Relaxed surfaces of LaClK2Sb4O12 (R-3)

Miller indices refer to the conventional cell with roughly a = 5.3 Å, c = 40.1 Å. A slab's termination, or an adsorbate's site, needn't be the most stable one. Unless it was free, the lattice is the bulk crystal's, which may come from another functional.

A (0001) slab (2 Cl, 4 K, 2 La, 24 O and 8 Sb atoms), relaxed in r2SCAN+rVV10:
40
Lattice="5.2615 0 0 0 9.1132 0 0 0 29.6352" pbc="T T F"
Cl 0.098 9.008 8.046
K 2.732 1.086 9.103
K 0.037 6.308 9.297
O 4.564 1.51 11.147
O 1.64 3.225 11.084
O 4.275 4.386 11.094
O 1.98 6.095 11.125
O 4.281 7.765 11.183
O 1.67 8.929 11.181
Sb 5.257 3.042 12.134
Sb 2.625 4.548 12.139
Sb 0.006 0.01 12.18
Sb 2.635 7.59 12.22
O 0.662 1.539 13.338
O 3.611 3.229 13.314
O 0.975 4.376 13.306
O 3.274 6.05 13.355
O 0.991 7.795 13.38
O 3.64 8.909 13.389
La 2.631 1.519 14.818
La 0 6.075 14.818
O 1.621 3.242 16.246
O 4.599 1.499 16.297
O 4.271 4.356 16.256
O 1.987 6.101 16.28
O 4.286 7.775 16.329
O 1.651 8.922 16.321
Sb 2.626 4.56 17.415
Sb 5.256 3.027 17.455
Sb 2.636 7.603 17.496
Sb 0.005 9.109 17.501
O 0.697 1.528 18.488
O 3.591 3.222 18.454
O 0.981 4.385 18.452
O 3.281 6.055 18.51
O 0.986 7.764 18.541
O 3.622 8.926 18.551
K 5.224 5.843 20.338
K 2.529 1.952 20.532
Cl 5.164 3.143 21.59

A (01-18) slab (4 Cl, 8 K, 4 La, 48 O and 16 Sb atoms), relaxed in r2SCAN+rVV10:
80
Lattice="5.2615 0 0 0 18.534 0 0 0 28.3266" pbc="T T F"
O 0.032 5.111 7.185
O 4.223 14.915 7.886
O 1.059 2.376 8.04
K 2.082 6.601 7.959
O 3.156 17.555 8.101
Sb 4.902 3.787 8.384
O 1.642 14.192 8.491
O 3.818 2.097 8.581
Sb 2.674 15.835 8.657
La 5.109 0.141 8.976
O 3.179 4.488 9.054
Cl 0.479 8.973 9.075
K 3.124 10.736 9.118
O 0.912 16.461 9.412
Sb 0.013 14.644 9.498
Sb 2.242 2.854 9.583
O 4.712 12.81 9.892
O 1.768 0.947 10.147
O 0.631 3.89 10.078
O 3.622 15.539 10.357
O 1.808 11.693 11.195
O 4.262 0.002 11.305
O 3.108 2.745 11.349
O 0.773 14.445 11.358
Sb 0.139 12.56 11.715
Sb 2.586 0.957 11.959
O 4.406 10.899 12.032
K 0.137 8.172 12.216
O 1.639 17.706 12.317
Cl 2.63 6.131 12.589
La 2.574 15.467 12.636
K 5.152 4.152 12.666
O 3.798 13.304 12.724
O 0.96 1.631 12.813
Sb 2.77 11.559 12.9
Sb 5.228 18.527 13.114
O 2.061 9.81 13.352
O 1.155 12.652 13.481
O 4.519 16.648 13.495
O 3.585 0.913 13.633
O 4.308 8.659 14.694
O 3.373 11.458 14.831
O 1.476 15.454 14.845
O 0.57 18.296 14.975
Sb 2.664 9.579 15.213
Sb 5.122 16.548 15.427
O 1.67 7.941 15.513
O 4.094 14.803 15.603
Cl 0.001 3.441 15.737
K 2.74 5.42 15.661
La 0.056 12.639 15.691
O 0.992 10.4 16.01
K 2.493 1.4 16.111
O 3.486 17.207 16.295
Sb 0.045 8.615 16.368
Sb 2.492 15.546 16.612
O 4.785 6.827 16.977
O 3.631 9.57 17.022
O 1.858 13.662 16.968
O 0.823 16.413 17.131
O 4.27 12.567 17.969
O 2 5.682 18.249
O 0.862 8.625 18.18
O 3.181 15.296 18.435
Sb 0.388 6.718 18.744
Sb 2.618 13.462 18.829
O 1.718 11.646 18.915
K 4.769 17.37 19.208
Cl 2.151 0.599 19.251
O 4.713 5.084 19.272
La 2.783 9.432 19.351
O 4.074 7.475 19.746
Sb 5.218 12.272 19.67
O 0.989 13.914 19.835
Sb 2.99 5.785 19.943
O 4.737 10.551 20.225
O 1.571 7.196 20.286
K 0.549 2.972 20.368
O 3.669 13.191 20.441
O 2.599 4.461 21.141

A (3-2-18) slab (7 Cl, 14 K, 7 La, 84 O and 28 Sb atoms), relaxed in r2SCAN+rVV10 with the first 58 atoms held:
140
Lattice="13.9206 0 0 3.9773 14.7295 0 0 0 27.6404" pbc="T T F"
O 4.834 1.008 11.639
Sb 13.921 0.022 11.9
O 11.315 8.073 11.883
Sb 12.926 9.182 11.915
O 16.288 13.509 11.933
K 7.955 3.126 12.089
O 8.435 8.147 12.109
O 13.423 13.573 12.129
Cl 4.972 4.68 12.184
O 14.418 10.515 12.239
La 6.96 12.044 12.184
O 1.509 1.212 12.259
K 1.989 6.233 12.278
O 11.553 10.58 12.435
Sb 10.938 0.178 12.453
O 12.549 1.286 12.485
Sb 9.943 9.337 12.468
O 5.109 8.351 12.729
O 10.062 13.778 12.751
O 9.806 1.545 13.275
O 8.83 10.848 13.253
Sb 4.972 0.559 13.536
O 2.366 8.61 13.519
Sb 3.977 9.719 13.551
O 7.339 14.046 13.569
K 12.926 3.663 13.726
O 13.406 8.684 13.745
Cl 9.943 5.217 13.82
La 11.932 12.581 13.82
O 4.474 14.11 13.765
O 6.48 1.749 13.895
K 6.96 6.77 13.915
O 5.469 11.052 13.875
Sb 1.989 0.715 14.089
O 3.6 1.823 14.121
Sb 14.915 9.874 14.104
O 16.525 11.117 14.071
O 10.081 8.888 14.365
O 15.034 14.315 14.388
O 0.857 2.082 14.911
O 13.802 11.385 14.889
Sb 9.943 1.096 15.172
O 7.337 9.147 15.155
Sb 8.949 10.256 15.188
O 12.31 14.583 15.206
K 3.977 4.2 15.362
O 4.457 9.221 15.381
O 9.446 14.647 15.401
O 11.452 2.286 15.532
Cl 14.915 5.754 15.457
O 10.441 11.589 15.512
La 16.904 13.118 15.457
K 11.932 7.307 15.551
Sb 6.96 1.252 15.726
Sb 5.966 10.411 15.741
O 7.576 11.654 15.707
O 8.572 2.36 15.758
O 15.052 9.425 16.002
O 3.871 7.027 7.465
O 12.277 8.617 7.916
O 9.085 11.909 7.924
K 6.069 5.77 8.329
O 15.02 7.151 8.417
O 6.487 14.528 8.443
Sb 2.887 8.031 8.636
La 10.618 10.272 8.736
Sb 7.997 13.202 8.741
O 8.853 8.556 8.752
O 3.464 12.598 8.794
O 15.414 9.598 8.914
O 9.272 14.688 8.932
Sb 13.77 8.507 9.049
O 4.186 9.497 9.078
O 6.408 12.109 9.158
O 14.057 12.828 9.343
Sb 5.004 13.511 9.281
K 11.981 2.32 9.381
Cl 9.187 4.166 9.436
O 13.991 0.417 9.949
O 6.308 7.593 10.143
O 12.778 9.966 10.077
O 11.276 12.906 10.242
Sb 7.867 8.75 10.329
La 15.895 11.581 10.284
Sb 12.95 13.997 10.29
O 3.366 7.499 10.473
O 10.4 0.642 10.607
O 7.626 0.692 10.572
K 2.973 2.716 10.724
O 9.354 10.126 10.745
O 8.454 13.025 10.654
Sb 4.836 8.805 10.801
Sb 9.948 14.347 10.77
Cl 13.919 4.197 10.878
O 13.853 7.774 10.881
O 6.498 10.018 10.875
K 11.186 5.697 10.979
O 5.101 13.225 11.236
O 3.779 10.305 11.644
O 2.187 0.129 15.996
O 4.842 11.938 16.404
K 8.701 4.737 16.661
O 13.389 0.416 16.766
Sb 1.13 1.629 16.839
O 6.033 2.659 16.759
Cl 5.967 6.236 16.763
O 10.532 0.307 16.896
K 2.993 7.718 16.917
Sb 13.915 10.816 16.87
O 9.486 9.792 17.034
O 15.41 12.138 16.986
O 12.26 9.741 17.068
O 2.6 2.934 17.168
Sb 12.019 1.684 17.311
Sb 10.914 11.166 17.35
O 12.588 12.257 17.398
La 7.969 13.582 17.357
O 13.578 2.841 17.497
O 7.108 0.467 17.563
O 5.895 10.016 17.691
Cl 10.699 6.268 18.204
K 7.906 8.113 18.26
O 9.806 12.335 18.297
Sb 4.939 11.652 18.359
O 3.535 13.054 18.482
O 1.78 0.937 18.562
Sb 6.117 1.927 18.591
O 4.473 0.836 18.727
O 14.591 10.475 18.709
O 6.48 12.565 18.847
La 9.269 0.161 18.904
O 11.033 1.877 18.889
Sb 15.867 11.961 18.899
Sb 3.079 2.403 19.005
O 4.866 3.283 19.223
O 3.457 10.634 19.197
K 13.817 4.663 19.311
O 7.609 1.817 19.724
O 14.779 13.254 19.717
O 2.095 3.407 20.176

A (2 -1 -1 12) slab (5 Cl, 10 K, 5 La, 60 O and 20 Sb atoms), relaxed in r2SCAN+rVV10 with the first 42 atoms held:
100
Lattice="9.1132 0 0 3.0377 17.5099 0 0 0 27.4045" pbc="T T F"
La 9.113 3.162 11.6
Cl 6.075 11.917 11.6
O 2.842 5.326 12.032
O 6.266 5.321 12.025
O 9.106 8.089 12.03
Sb 1.519 6.87 12.103
Sb 7.594 6.85 12.118
O 9.118 5.525 12.296
O 2.866 8.276 12.278
O 6.255 8.268 12.268
K 9.113 10.761 12.469
K 7.594 14.654 12.833
O 4.552 2.38 13.005
O 4.729 17.139 13.024
O 10.453 17.147 13.034
Sb 3.038 1.035 13.199
Sb 6.075 1.055 13.184
O 1.715 2.579 13.27
O 7.403 2.584 13.276
O 7.602 17.326 13.272
La 4.557 4.743 13.702
Cl 10.632 13.498 13.702
O 1.71 6.902 14.128
O 7.398 6.907 14.135
O 4.549 9.67 14.132
Sb 3.038 8.431 14.221
Sb 6.075 8.451 14.206
O 4.561 7.106 14.399
O 10.811 9.849 14.371
O 7.422 9.857 14.381
K 4.557 12.342 14.572
K 3.038 16.235 14.936
O 2.858 1.218 15.137
O 6.247 1.21 15.126
O 9.108 3.961 15.108
Sb 1.519 2.636 15.287
Sb 7.594 2.616 15.301
O 9.121 1.397 15.375
O 2.847 4.165 15.379
O 6.271 4.16 15.372
La 9.113 6.324 15.805
Cl 6.075 15.079 15.805
O 9.115 4.054 7.171
O 2.827 1.923 8.042
O 6.292 1.919 8.045
O 2.635 4.894 8.064
O 6.483 4.893 8.054
Sb 1.534 3.269 8.201
Sb 7.584 3.266 8.199
O 9.117 2.18 8.837
K 9.236 8.228 8.878
La 4.553 1.088 9.394
O 4.559 6.482 9.771
Cl 10.892 10.633 9.88
O 5.816 16.338 9.881
O 9.375 16.264 9.934
Sb 3.052 5.229 9.979
Sb 6.075 5.243 9.967
O 1.696 3.777 10.114
O 7.431 3.791 10.108
O 4.566 3.918 10.146
O 1.741 6.704 10.156
O 7.384 6.725 10.157
K 4.514 9.18 10.477
K 3.219 13.139 10.73
O 9.102 0.754 10.941
O 3.061 15.748 11.06
Sb 4.577 17.048 11.052
Sb 10.615 17.008 11.078
O 2.796 1.136 11.225
O 6.32 1.117 11.212
O 6.317 8.35 16.179
O 2.793 8.369 16.192
Sb 10.649 9.988 16.327
O 9.089 11.248 16.345
Sb 7.574 9.948 16.352
O 9.124 8.732 16.464
K 8.932 13.857 16.675
K 4.599 0.306 16.927
O 1.729 2.761 17.248
O 7.372 2.782 17.249
O 4.547 5.568 17.258
O 1.682 5.695 17.297
O 7.417 5.709 17.291
Sb 3.038 4.243 17.437
Sb 6.062 4.257 17.425
O 2.775 10.732 17.47
O 6.335 10.658 17.523
Cl 10.372 16.363 17.524
O 4.555 3.004 17.633
La 4.56 8.398 18.011
K 8.99 1.258 18.526
O 9.11 7.306 18.567
Sb 1.529 6.22 19.205
Sb 7.579 6.217 19.204
O 6.478 4.592 19.341
O 2.631 4.593 19.35
O 2.821 7.567 19.359
O 6.287 7.563 19.362
O 9.111 5.432 20.234

A (1 0 -1 10) slab (4 Cl, 8 K, 4 La, 48 O and 16 Sb atoms), relaxed in r2SCAN+rVV10 with the first 30 atoms held:
80
Lattice="5.2615 0 0 0 20.6533 0 0 0 28.0229" pbc="T T F"
O 3.603 4.595 11.699
O 4.587 14.804 12.081
Sb 0 16.616 12.366
O 0.984 18.396 12.387
La 0 0 12.468
O 4.277 2.257 12.549
Cl 2.631 10.327 12.468
Sb 0 4.037 12.569
O 0.674 5.85 12.855
O 1.659 16.058 13.237
O 1.638 3.09 13.316
Sb 2.631 17.75 13.377
K 2.631 13.541 13.462
O 3.284 19.661 13.552
O 3.616 7.088 13.995
O 4.277 16.917 14.028
O 4.608 4.343 14.471
Sb 0 6.254 14.646
K 0 10.463 14.561
O 0.993 0.261 14.707
O 0.972 7.946 14.786
O 1.957 18.155 15.168
O 3.615 1.094 15.474
Sb 2.631 19.967 15.454
La 2.631 3.351 15.555
O 1.646 5.608 15.636
Cl 0 13.678 15.555
Sb 2.631 7.388 15.657
O 3.305 9.201 15.942
O 4.29 19.409 16.324
O 3.602 0.235 7.836
O 4.606 18.235 8.339
O 0.909 1.01 8.421
O 2.288 11.773 8.38
O 1.318 14.625 8.686
Sb 5.145 19.999 8.665
K 4.822 4.519 8.859
O 3.808 15.054 9.245
Sb 2.726 13.297 9.276
Sb 2.555 0.647 9.431
La 2.686 17.107 9.382
O 1.639 19.472 9.503
O 3.206 2.491 9.695
Cl 0.006 7.328 9.728
K 0.498 10.413 9.934
O 4.454 12.745 10.059
Sb 0.148 14.425 10.287
O 4.196 20.447 10.326
O 0.703 16.38 10.535
O 0.974 3.735 10.9
O 1.745 13.496 10.97
O 1.907 1.011 11.322
Sb 2.622 2.895 11.546
K 2.627 7.332 11.529
O 3.604 17.554 11.595
O 4.288 6.451 16.428
Sb 0.009 0.456 16.477
K 0.003 16.672 16.494
O 0.724 2.34 16.701
O 0.886 10.508 17.053
O 1.657 20.269 17.123
O 1.928 7.624 17.488
O 3.697 3.557 17.697
Sb 2.483 9.58 17.736
O 3.438 11.26 17.964
K 2.132 13.591 18.089
O 4.686 0.86 18.328
Cl 2.625 16.676 18.295
O 0.992 4.532 18.52
Sb 0.076 2.704 18.592
La 5.206 6.897 18.641
Sb 5.166 10.707 18.747
O 4.084 8.951 18.778
K 3.07 19.485 19.164
O 1.312 9.379 19.337
Sb 2.747 4.005 19.358
O 1.722 2.341 19.602
O 0.343 12.232 19.643
O 3.286 5.769 19.684
O 4.29 3.116 20.186

A (3-1-27) slab (7 Cl, 14 K, 7 La, 84 O and 28 Sb atoms), relaxed in r2SCAN+rVV10 with the first 57 atoms held:
140
Lattice="13.9206 0 0 -6.9603 14.5607 0 0 0 28.0965" pbc="T T F"
O 3.615 9.178 11.946
O -0.852 2.289 12
Sb 1.989 10.26 12.024
O 5.597 0.048 12.199
Sb 3.977 1.266 12.217
O 6.471 9.246 12.182
K -0.994 7.324 12.27
O 8.446 0.106 12.402
O 0.503 11.603 12.384
La -5.966 13.135 12.393
K 9.943 4.385 12.516
O 2.478 2.462 12.603
Sb 4.972 10.442 12.569
O 3.352 11.661 12.587
Sb 6.96 1.449 12.762
O 5.334 2.53 12.84
O -4.119 9.42 12.786
O 11.81 0.282 13.016
Cl 1.989 6.092 13.221
O 6.088 11.902 13.425
O -1.357 9.654 13.601
O 8.097 2.764 13.655
Sb -2.983 10.736 13.679
O 1.499 9.722 13.838
O 0.625 0.523 13.854
Sb 12.926 1.742 13.872
K 7.955 7.799 13.925
O -4.468 12.078 14.039
La 2.983 13.61 14.048
O 3.474 0.581 14.057
K 4.972 4.86 14.172
Sb 0 10.918 14.224
O -1.62 12.136 14.242
O 11.427 2.938 14.259
Sb 1.989 1.924 14.417
O 4.83 9.895 14.441
O 0.363 3.006 14.495
O 6.838 0.758 14.671
Cl -2.983 6.567 14.876
O 1.116 12.377 15.08
O 3.125 3.24 15.31
O 7.592 10.129 15.257
Sb 5.966 11.211 15.334
O 9.574 0.998 15.51
Sb 7.955 2.217 15.528
O -3.473 10.197 15.493
K 2.983 8.275 15.58
O 12.423 1.057 15.713
O 4.481 12.553 15.694
La -1.989 14.085 15.704
K 0 5.336 15.827
O 6.456 3.413 15.914
Sb -4.972 11.393 15.879
O 7.329 12.612 15.898
Sb 10.938 2.399 16.073
O -0.142 10.37 16.097
O 9.311 3.481 16.151
O -2.751 8.543 7.351
O 2.711 9.871 7.994
O 5.846 13.169 8.118
O -0.056 8.45 8.434
Sb -1.82 9.396 8.666
O 1.465 1.235 8.768
K 9.935 6.754 8.801
O 6.01 9.692 8.882
La 4.336 11.515 8.903
O -0.415 10.887 9.013
O -2.442 13.898 8.994
Sb 6.919 14.44 8.988
Sb 1.209 9.755 9.111
O 12.592 1.343 9.232
O -3.094 10.835 9.244
O -5.402 13.331 9.317
Sb 2.948 0.166 9.529
O 0.847 14.011 9.588
K 5.86 3.412 9.727
O 8.657 8.758 10.162
O 2.182 11.133 10.219
O 3.883 1.786 10.287
Cl -1.959 5.177 10.386
O -2.4 8.666 10.423
Sb 7.061 9.86 10.421
La -1.025 12.75 10.497
O 3.66 14.057 10.481
Sb 8.934 0.556 10.583
O 7.517 1.954 10.929
O 10.254 1.995 10.894
K 3.724 6.927 10.918
O 1.107 8.896 10.89
Sb -3.83 9.991 10.877
O 5.597 11.28 10.881
O 6.481 14.195 10.893
O 8.411 11.157 10.969
Sb 11.932 0.947 11.065
K 0.802 3.939 11.068
Cl 6.511 5.8 11.42
O -4.082 14.326 11.462
O -2.781 11.426 11.806
O 1.784 1.233 16.27
Cl 6.094 6.912 16.277
O -3.865 12.911 16.608
Sb 1.001 11.698 17.04
O 4.508 1.5 17.094
K 9.011 5.825 17.146
O 7.329 1.377 17.208
Sb 2.828 2.663 17.227
O 11.867 3.736 17.179
O 2.678 10.648 17.186
O 5.422 10.697 17.16
O -0.503 13.026 17.186
Sb 4.003 12.081 17.518
K -1.87 8.907 17.641
O 2.317 13.143 17.602
Sb 5.86 2.782 17.676
O 1.401 3.98 17.66
Cl 1.022 7.473 17.684
La 6.999 14.463 17.655
O -4.905 10.929 17.796
O 10.724 1.546 17.872
O 4.265 3.885 17.936
K 7.188 9.071 18.344
O 5.117 13.21 18.502
Sb -3.938 12.502 18.554
O -2.543 13.903 18.742
O 2.075 1.801 18.833
O 0.324 11.313 18.859
Sb 11.712 2.929 18.982
O -0.594 1.777 19.086
Sb -0.949 12.795 19.095
O -5.482 13.366 19.114
La 8.596 1.178 19.229
O 6.895 2.949 19.22
Cl 9.686 7.759 19.158
K 3.007 5.925 19.348
O -2.442 11.44 19.293
Sb 0.816 3.261 19.428
O -0.928 4.221 19.649
O 0.127 14.06 19.964
O 10.242 2.741 20.129
O 1.78 4.089 20.73

A (10-14) slab (3 Cl, 6 K, 3 La, 36 O and 12 Sb atoms), relaxed in r2SCAN+rVV10 with the first 26 atoms held:
60
Lattice="5.2615 0 0 0 15.257 0 0 0 29.4422" pbc="T T F"
Sb 2.631 13.464 12.268
K 0 1.463 12.511
O 4.269 12.296 12.567
O 3.624 9.146 12.695
K 2.631 4.722 12.752
Sb 0 7.977 12.994
O 3.305 15.006 13.263
O 1.659 7.115 13.564
O 0.984 9.597 13.734
O 1.977 12.975 14.131
Sb 2.631 8.605 14.378
O 4.277 7.58 14.635
Cl 0 4 14.721
La 0 11.628 14.721
O 0.985 0.419 14.807
Sb 2.631 14.651 15.065
O 3.284 10.282 15.311
O 4.277 13.659 15.709
O 3.603 0.884 15.878
O 1.957 8.25 16.179
Sb 0 0.022 16.448
K 2.631 3.278 16.69
O 1.638 14.11 16.747
K 0 6.536 16.932
O 0.993 10.961 16.875
Sb 2.631 9.792 17.174
O 2.417 5.441 7.312
K 0.966 3.561 8.609
Sb 2.935 6.468 8.726
O 1.54 7.945 8.821
O 4.665 5.611 9.151
O 4.013 8.038 9.432
O 4.709 11.211 9.868
Sb 0.341 7.024 10.123
O 1.934 5.87 10.32
La 2.768 9.789 10.458
O 3.651 13.818 10.614
Cl 2.613 2.346 10.886
Sb 5.218 12.681 10.917
O 0.803 8.618 11.265
O 1.699 11.815 11.5
O 0.98 14.249 11.511
O 4.732 6.507 11.837
O 0.529 1.492 17.605
O 4.282 9.007 17.931
O 3.562 11.441 17.943
O 4.458 14.638 18.177
Sb 0.044 10.576 18.525
Cl 2.648 5.654 18.556
O 1.611 9.438 18.828
La 2.494 13.467 18.985
O 3.328 2.129 19.122
Sb 4.92 0.975 19.319
O 0.553 12.045 19.574
O 1.248 15.218 20.01
O 0.597 2.388 20.292
O 3.722 0.054 20.621
Sb 2.327 1.531 20.716
K 4.295 4.438 20.833
O 2.845 2.559 22.13
